Relaxed structures: Cmcm Sr2Ta2O7(010) on Fd-3m Si(110)

1 cell of Sr2Ta2O7(010) on 1 of Si(110), with [100] along [1-10]; the film is strained by −2.9% and −4.5% in the plane and +3.3% along its normal. The learned potential PET-MAD placed the film on the substrate, for up to three pairs of terminations. DFT then relaxed up to 6 Å on each side of the interface, with the rest of the substrate held and the rest of the film rigid, and the same atoms of each slab alone.

The interface (2 H, 28 O, 24 Si, 8 Sr and 8 Ta atoms), relaxed in r2SCAN+rVV10:
70
Lattice="3.8403 0 0 0 5.431 0 0 0 64" pbc="T T F"
H 0.008 2.223 7.035
H 1.932 4.58 7.035
Si 1.927 0.02 8.25
Si 0.008 1.355 8.251
Si 1.927 4.077 10.149
Si 0.006 2.723 10.151
Si 1.922 0.004 12.065
Si 0.004 1.359 12.063
Si 0 2.716 13.978
Si 1.92 4.073 13.978
Si 1.92 0 15.898
Si 0 1.358 15.898
Si 0 2.716 17.818
Si 1.92 4.073 17.818
Si 1.92 0 19.738
Si 0 1.358 19.738
Si 0 2.716 21.659
Si 1.92 4.073 21.659
Si 1.92 0 23.579
Si 0 1.358 23.579
Si 1.92 4.05 25.46
Si 3.84 2.692 25.55
Si 1.919 5.404 27.352
Si 3.839 1.315 27.513
Si 1.919 4.111 29.249
Si 3.839 2.834 29.355
O 3.838 2.27 31.043
Sr 1.918 0.723 31.42
O 3.838 4.912 32.128
Ta 3.838 3.251 32.811
O 1.918 2.891 32.978
O 3.838 1.612 34.351
O 3.838 4.155 34.623
Ta 3.838 0.315 35.701
Sr 1.918 2.999 35.814
O 1.918 0.289 35.942
O 3.839 1.643 37.24
O 3.836 4.362 37.246
O 1.918 2.998 38.518
Sr 1.918 0.284 38.722
Ta 3.838 3 38.773
O 3.837 1.59 40.02
O 3.839 4.409 40.021
O 1.918 0.285 41.388
Ta 3.838 0.284 41.698
O 3.838 1.587 43.025
O 3.838 4.41 43.022
Sr 1.918 2.998 43.311
Sr 3.838 0.282 45.203
O 1.918 1.694 45.498
O 1.917 4.301 45.491
Ta 1.918 3 46.819
O 3.838 3.002 47.131
O 1.916 1.695 48.499
O 1.919 4.305 48.499
Ta 1.918 0.284 49.746
Sr 3.838 2.999 49.794
O 3.838 0.283 50
O 1.919 1.643 51.276
O 1.916 4.362 51.281
O 3.838 2.998 52.554
Sr 3.839 0.286 52.772
Ta 1.919 3.001 52.8
O 1.915 1.608 54.067
O 1.917 4.402 54.059
O 3.838 0.282 55.423
Ta 1.919 0.281 55.819
Sr 3.838 2.992 56.412
O 1.919 1.669 56.985
O 1.918 4.315 56.975

The strained slab of Cmcm Sr2Ta2O7(010) alone (28 O, 8 Sr and 8 Ta atoms), relaxed in r2SCAN+rVV10:
44
Lattice="3.8403 0 0 0 5.431 0 0 0 40.32" pbc="T T F"
O 3.838 1.563 7.441
O 3.837 4.328 7.425
Sr 1.917 0.229 7.926
Ta 3.837 2.952 8.607
O 1.917 2.96 9.008
O 3.838 1.652 10.37
O 3.838 4.285 10.356
Ta 3.837 0.246 11.623
Sr 1.917 2.962 11.646
O 1.917 0.244 11.862
O 3.839 1.605 13.143
O 3.836 4.324 13.149
O 1.918 2.961 14.421
Sr 1.918 0.246 14.626
Ta 3.838 2.962 14.676
O 3.836 1.553 15.924
O 3.839 4.371 15.924
O 1.917 0.248 17.291
Ta 3.838 0.246 17.601
O 3.838 1.549 18.928
O 3.838 4.372 18.925
Sr 1.918 2.961 19.214
Sr 3.838 0.245 21.106
O 1.918 1.656 21.401
O 1.917 4.264 21.394
Ta 1.918 2.962 22.722
O 3.838 2.964 23.034
O 1.916 1.657 24.402
O 1.919 4.268 24.403
Ta 1.918 0.247 25.649
Sr 3.838 2.962 25.697
O 3.838 0.246 25.904
O 1.919 1.605 27.179
O 1.916 4.324 27.184
O 3.838 2.961 28.457
Sr 3.838 0.248 28.676
Ta 1.919 2.964 28.703
O 1.915 1.57 29.97
O 1.917 4.364 29.962
O 3.838 0.245 31.326
Ta 1.918 0.243 31.723
Sr 3.838 2.955 32.315
O 1.919 1.631 32.888
O 1.918 4.277 32.878
